Relaxed surfaces of Cu3Al5As2Se6 (I-43m)

Miller indices refer to the conventional cell with roughly a = 11.2 Å. A slab's termination, or an adsorbate's site, needn't be the most stable one. Unless it was free, the lattice is the bulk crystal's, which may come from another functional.

A (110) slab (20 Al, 8 As, 12 Cu and 24 Se atoms), relaxed in r2SCAN+rVV10 with the first 32 atoms held:
64
Lattice="9.662 0 0 -3.2207 9.1094 0 0 0 28.1024" pbc="T T F"
As 2.488 0 11.112
Al 4.95 0 11.112
As -0.829 2.346 11.112
Al 1.614 2.282 11.112
Se 5.605 4.558 11.112
Al -1.65 4.667 11.112
Se 2.429 6.804 11.112
Al 4.828 6.827 11.112
Al 8.048 1.141 13.088
Se 5.65 1.153 13.109
Se 2.424 3.429 13.057
Cu 4.831 3.416 13.084
Se -0.796 5.711 13.109
Cu 1.61 5.693 13.084
As 5.612 7.937 13.143
Al -1.607 7.968 13.088
Al 1.571 2.221 14.959
Cu 4.831 0 15.056
Se 8.826 2.276 15.054
Se 5.645 4.525 15.059
Cu -1.61 4.555 15.056
Se 2.384 6.83 15.059
Se -0.796 9.079 15.054
Al 4.791 6.776 15.154
Cu 8.052 1.139 17.029
Se 5.645 1.156 17.004
As 2.391 3.382 16.969
Al 4.834 3.414 17.024
Se -0.792 5.708 17.004
Al 1.607 5.696 17.024
Cu -1.61 7.971 17.029
Se 5.645 7.983 17.056
Se 5.548 4.437 6.766
Se 2.334 6.709 6.766
Se 8.798 2.242 7.128
Se -0.819 9.042 7.128
Al 4.467 6.318 7.582
Al 1.367 1.933 7.79
Cu 7.632 4.289 7.773
Cu 1.5 8.625 7.773
Cu 5.007 3.673 8.939
Cu 1.794 5.945 8.939
Al 8.009 1.13 9.116
Se 5.613 1.221 9.135
Se -0.72 5.699 9.135
Al -1.604 7.928 9.116
As 5.598 7.916 9.083
Se 2.462 3.482 9.178
Se 2.403 0.046 18.976
Al 4.798 0.115 19.019
Se -0.758 2.28 18.976
Al -1.491 4.562 19.019
As 5.718 4.607 18.978
As 2.437 6.927 18.978
Al 1.646 2.327 19.08
Al 4.904 6.936 19.112
Cu 7.824 0.757 20.394
Cu -1.895 7.629 20.394
Al 4.587 3.174 20.525
Al 1.464 5.383 20.525
Se 5.577 1.105 21.064
Se -0.817 5.626 21.064
Se 5.57 7.877 21.13
As 2.325 3.287 21.258

A (110) slab (20 Al, 8 As, 12 Cu and 24 Se atoms), relaxed in r2SCAN+rVV10:
64
Lattice="9.662 0 0 -3.2207 9.1094 0 0 0 29.918" pbc="T T F"
Se 2.334 6.67 6.887
Se 5.705 4.552 7.055
Al 4.56 6.43 7.619
Cu 2.137 8.665 7.857
As 2.313 3.328 8.774
Se -0.812 5.606 8.847
Al 4.68 3.593 8.988
Al 1.577 5.601 9.028
Se 5.678 8.021 9.041
Se 5.631 1.341 9.161
Cu 7.877 0.933 9.617
Cu -1.667 7.63 9.566
Al 1.695 2.446 10.906
Al -1.499 4.651 10.929
Se 2.388 0.118 11.033
As 5.699 4.599 11.004
As 2.382 6.937 10.965
Al 4.785 0.141 11.093
Se -0.717 2.369 11.086
Al 4.828 6.875 11.063
Cu 8.053 1.203 12.99
As 2.401 3.435 13.039
Al 4.836 3.484 12.997
Al 1.617 5.744 12.969
Se -0.785 5.763 12.962
Cu -1.605 8.021 12.968
Se 5.646 8.047 12.976
Se 5.649 1.219 13.06
Cu -1.606 4.616 14.908
Al 4.789 6.829 14.883
Se 2.381 6.889 14.939
Se 2.43 0.026 14.951
Cu 4.835 0.061 15.01
Al 1.568 2.274 15.035
Se 8.823 2.334 14.979
Se 5.651 4.581 14.967
Al 8.059 1.189 16.949
Se 2.426 3.492 16.942
Cu 4.837 3.466 16.95
Se -0.792 5.773 16.858
Cu 1.612 5.758 16.928
Al -1.606 8.038 16.921
As 5.621 7.99 16.879
Se 5.656 1.208 16.956
Al -1.656 4.695 18.825
Se 2.504 6.924 18.832
As 2.478 0.044 18.914
Al 1.608 2.32 18.855
Se 5.609 4.672 18.885
Al 4.942 0.096 18.989
As -0.839 2.383 18.953
Al 4.916 7 19.012
Cu 1.436 5.487 20.301
Cu 4.775 3.076 20.352
Se -0.811 5.896 20.757
Al 8.019 1.046 20.89
Se 2.457 3.466 20.877
Al -1.762 8.148 20.93
Se 5.629 1.052 21.071
As 5.534 7.883 21.144
Cu -1.084 4.111 22.061
Al 1.339 1.875 22.299
Se -0.736 9.107 22.863
Se 8.775 2.115 23.031
